Relaxed structures: SrCaGa4O8

One point defect at a time was put into SrCaGa4O8: Sr-on-Ga antisite; O interstitial; Sr interstitial. The perfect cell has 28 atoms. Its lattice was held, and the atoms relaxed.

A neutral Sr-on-Ga antisite in SrCaGa4O8 (Imm2), 28-atom cell, spin-polarized, relaxed in HSE06:
28
Lattice="-4.0472 4.566 2.5798 4.0472 4.566 2.5798 4.0472 4.566 -7.7395" pbc="T T T"
O 5.902 7.711 -5.913
O 2.251 7.689 -5.69
O 2.616 4.511 -5.214
Ca 4.084 9.117 -5.061
Ga 1.695 6.084 -5.017
Sr -0.035 8.873 -4.737
O 4.015 7.518 -3.337
O 1.462 6.321 -3.222
O 4.072 10.509 -3.188
O 1.427 9.237 -2.956
Ga 5.614 7.582 -2.465
Ga 2.385 7.715 -2.493
Ga 2.385 10.705 -2.521
Ca 0.155 4.726 -2.299
O 2.389 4.28 -1.152
O 5.23 7.28 -0.695
O 2.418 7.937 -0.703
O 2.459 10.778 -0.678
O -0.231 6.433 -0.582
O -0.148 3.423 -0.379
Sr 0.239 9.006 -0.339
Ga 1.639 3.087 -0.021
Ga -1.88 5.983 0.149
Sr 3.155 5.985 0.211
O -2.036 5.927 1.965
O 1.263 9.049 2.153
O 1.946 5.865 2.264
Ga 2.191 7.572 2.789

A neutral Sr-on-Ga antisite in SrCaGa4O8 (Imm2), 28-atom cell, spin-polarized, relaxed in PBEsol:
28
Lattice="-4.0178 4.5435 2.5724 4.0178 4.5435 2.5724 4.0178 4.5435 -7.7172" pbc="T T T"
O 5.774 7.694 -5.89
O 2.281 7.668 -5.664
O 2.651 4.48 -5.212
Ca 4.023 9.155 -5.054
Ga 1.712 6.044 -5.017
Sr -0.027 8.789 -4.773
O 4.033 7.591 -3.369
O 1.542 6.226 -3.196
O 4.032 10.615 -3.194
O 1.407 9.176 -2.971
Ga 2.412 7.683 -2.52
Ga 2.323 10.668 -2.502
Ga 5.591 7.548 -2.422
Ca 0.105 4.802 -2.227
O 2.393 4.197 -1.134
O 2.468 7.929 -0.723
O 2.428 10.703 -0.663
O 5.155 7.316 -0.639
O -0.186 3.3 -0.502
O -0.158 6.358 -0.49
Sr 0.186 8.795 -0.354
Ga 1.573 3.012 -0.011
Ga -1.801 5.978 0.132
Sr 3.115 5.962 0.226
O -2.081 5.836 1.966
O 1.219 9.027 2.126
O 1.938 5.812 2.303
Ga 2.14 7.549 2.786

A neutral Sr-on-Ga antisite in SrCaGa4O8 (Imm2), 28-atom cell, spin-polarized, relaxed in r2SCAN:
28
Lattice="-4.036 4.5533 2.5718 4.036 4.5533 2.5718 4.036 4.5533 -7.7154" pbc="T T T"
O 5.859 7.692 -5.886
O 2.231 7.679 -5.67
O 2.625 4.499 -5.213
Ca 4.05 9.11 -5.071
Ga 1.69 6.058 -5.017
Sr -0.032 8.819 -4.738
O 4.027 7.501 -3.359
O 1.488 6.284 -3.215
O 4.047 10.508 -3.19
O 1.415 9.192 -2.935
Ga 5.61 7.561 -2.451
Ga 2.409 7.684 -2.504
Ga 2.359 10.672 -2.507
Ca 0.139 4.779 -2.235
O 2.368 4.268 -1.132
O 5.216 7.302 -0.671
O 2.489 7.922 -0.713
O 2.461 10.742 -0.67
O -0.196 6.432 -0.537
O -0.173 3.374 -0.396
Sr 0.206 8.921 -0.362
Ga 1.605 3.061 -0.013
Ga -1.817 5.98 0.135
Sr 3.182 5.961 0.247
O -2.077 5.892 1.956
O 1.256 9.049 2.121
O 1.915 5.843 2.274
Ga 2.151 7.562 2.775

A neutral O interstitial in SrCaGa4O8 (Imm2), 28-atom cell, relaxed in HSE06:
29
Lattice="-4.0472 4.566 2.5798 4.0472 4.566 2.5798 4.0472 4.566 -7.7395" pbc="T T T"
Sr 3.926 4.91 -7.506
O 6.143 7.676 -5.816
O 1.411 7.715 -5.741
O 2.406 4.62 -5.622
Ca 4.18 8.972 -5.087
Ga 1.401 6.039 -4.993
O 4.003 7.261 -3.328
O 1.678 3.091 -3.221
O 1.577 6.079 -3.182
O 3.872 9.92 -3.004
Sr 4.038 4.635 -2.933
O 1.265 9.131 -2.854
Ga 2.342 7.639 -2.552
Ga 5.637 7.62 -2.491
Ga 2.304 10.601 -2.423
Ca -0.062 4.604 -2.304
O 2.504 7.655 -0.712
O 2.734 4.642 -0.561
O 0.101 6.212 -0.603
O 2.393 10.69 -0.601
O 0.34 2.928 -0.498
Ga -1.613 6.113 0.031
Ga 1.817 6.133 0.033
Ga 2.149 3.054 0.085
O -0.384 2.986 0.754
O 1.698 9.178 1.832
O -1.441 6.032 1.878
O 1.701 6.09 1.893
Ga 1.86 7.673 2.807

A neutral O interstitial in SrCaGa4O8 (Imm2), 28-atom cell, relaxed in PBEsol:
29
Lattice="-4.0178 4.5435 2.5724 4.0178 4.5435 2.5724 4.0178 4.5435 -7.7172" pbc="T T T"
Sr 3.901 4.909 -7.493
O 6.112 7.671 -5.789
O 1.42 7.699 -5.695
O 2.43 4.595 -5.585
Ca 4.135 8.905 -5.082
Ga 1.402 6.006 -4.965
O 3.978 7.202 -3.36
O 1.638 3.093 -3.19
O 1.566 6.028 -3.147
Sr 4.002 4.59 -2.964
O 3.847 9.851 -3.008
O 1.231 9.092 -2.849
Ga 2.331 7.61 -2.55
Ga 5.591 7.582 -2.476
Ga 2.284 10.559 -2.412
Ca -0.066 4.585 -2.278
O 2.494 7.641 -0.704
O 2.748 4.628 -0.576
O 0.091 6.232 -0.618
O 2.388 10.624 -0.584
O 0.338 2.915 -0.517
Ga -1.62 6.08 0.038
Ga 1.808 6.108 0.032
Ga 2.152 3.042 0.083
O -0.389 2.959 0.759
O 1.684 9.125 1.79
O -1.443 5.968 1.89
O 1.673 6.033 1.897
Ga 1.818 7.631 2.8

A neutral O interstitial in SrCaGa4O8 (Imm2), 28-atom cell, relaxed in r2SCAN:
29
Lattice="-4.036 4.5533 2.5718 4.036 4.5533 2.5718 4.036 4.5533 -7.7154" pbc="T T T"
Sr 3.92 4.907 -7.501
O 6.132 7.67 -5.796
O 1.448 7.704 -5.698
O 2.432 4.603 -5.575
Ca 4.146 8.931 -5.078
Ga 1.415 6.02 -4.965
O 3.994 7.236 -3.337
O 1.646 3.083 -3.198
O 1.572 6.054 -3.152
Sr 4.021 4.597 -2.952
O 3.875 9.897 -2.998
O 1.264 9.111 -2.853
Ga 2.341 7.62 -2.547
Ga 5.618 7.598 -2.479
Ga 2.304 10.579 -2.416
Ca -0.067 4.595 -2.29
O 2.494 7.644 -0.706
O 2.736 4.636 -0.562
O 0.088 6.227 -0.599
O 2.396 10.66 -0.593
O 0.34 2.922 -0.535
Ga -1.626 6.092 0.036
Ga 1.807 6.12 0.034
Ga 2.143 3.048 0.08
O -0.386 2.968 0.748
O 1.69 9.146 1.812
O -1.455 5.997 1.884
O 1.679 6.061 1.895
Ga 1.843 7.646 2.8

A neutral Sr interstitial in SrCaGa4O8 (Imm2), 28-atom cell, relaxed in HSE06:
29
Lattice="-4.0472 4.566 2.5798 4.0472 4.566 2.5798 4.0472 4.566 -7.7395" pbc="T T T"
Sr 4.047 4.602 -7.484
O 2.193 7.793 -5.696
O 5.902 7.793 -5.696
O 2.56 4.627 -5.444
Ga 1.65 6.169 -5.02
Ca 4.047 9.145 -4.955
O 4.047 7.554 -3.282
O 1.611 3.14 -3.214
O 1.549 6.207 -3.194
O 4.047 10.679 -3.239
O 1.487 9.193 -2.864
Ga 2.43 7.621 -2.44
Ga 5.665 7.621 -2.44
Ga 2.397 10.735 -2.44
Ca 0 4.78 -2.144
Sr 0 8.896 -0.781
O 1.843 4.487 -0.626
O 2.436 7.706 -0.634
O 2.498 10.773 -0.615
O 0 6.618 0.131
Ga -1.177 3.022 0.297
Ga 1.177 3.022 0.297
Ga -2.117 6.108 0.293
Ga 2.117 6.108 0.293
O 4.047 5.6 0.58
O 2.204 9.053 1.954
O -1.869 6.169 2.196
O 1.869 6.169 2.196
Sr 0 7.838 2.337

A neutral Sr interstitial in SrCaGa4O8 (Imm2), 28-atom cell, relaxed in PBEsol:
29
Lattice="-4.0178 4.5435 2.5724 4.0178 4.5435 2.5724 4.0178 4.5435 -7.7172" pbc="T T T"
Sr 4.018 4.58 -7.465
O 2.16 7.783 -5.677
O 5.876 7.783 -5.677
O 2.57 4.602 -5.435
Ga 1.647 6.139 -5.005
Ca 4.018 9.098 -4.945
O 4.018 7.48 -3.305
O 1.606 3.155 -3.194
O 1.536 6.148 -3.174
O 4.018 10.62 -3.249
O 1.447 9.146 -2.863
Ga 2.405 7.582 -2.432
Ga 5.63 7.582 -2.432
Ga 2.371 10.682 -2.433
Ca 0 4.721 -2.159
Sr 0 8.902 -0.755
O 1.837 4.46 -0.653
O 2.412 7.698 -0.622
O 2.481 10.691 -0.602
O 0 6.593 0.142
Ga -1.164 3.002 0.293
Ga 1.164 3.002 0.293
Ga -2.078 6.083 0.292
Ga 2.078 6.083 0.292
O 4.018 5.594 0.583
O 2.181 9.004 1.919
O -1.842 6.115 2.209
O 1.842 6.115 2.209
Sr 0 7.804 2.361

A neutral Sr interstitial in SrCaGa4O8 (Imm2), 28-atom cell, relaxed in r2SCAN:
29
Lattice="-4.036 4.5533 2.5718 4.036 4.5533 2.5718 4.036 4.5533 -7.7154" pbc="T T T"
Sr 4.036 4.578 -7.459
O 2.179 7.781 -5.685
O 5.893 7.781 -5.685
O 2.562 4.616 -5.429
Ga 1.651 6.153 -5.004
Ca 4.036 9.118 -4.95
O 4.036 7.509 -3.28
O 1.61 3.148 -3.194
O 1.546 6.183 -3.179
O 4.036 10.648 -3.231
O 1.474 9.169 -2.858
Ga 2.419 7.604 -2.427
Ga 5.653 7.604 -2.427
Ga 2.385 10.707 -2.433
Ca 0 4.757 -2.142
Sr 0 8.922 -0.737
O 1.849 4.468 -0.642
O 2.426 7.702 -0.622
O 2.49 10.737 -0.607
O 0 6.58 0.13
Ga -1.166 3.011 0.286
Ga 1.166 3.011 0.286
Ga -2.102 6.091 0.287
Ga 2.102 6.091 0.287
O 4.036 5.602 0.563
O 2.187 9.022 1.93
O -1.867 6.137 2.196
O 1.867 6.137 2.196
Sr 0 7.809 2.358
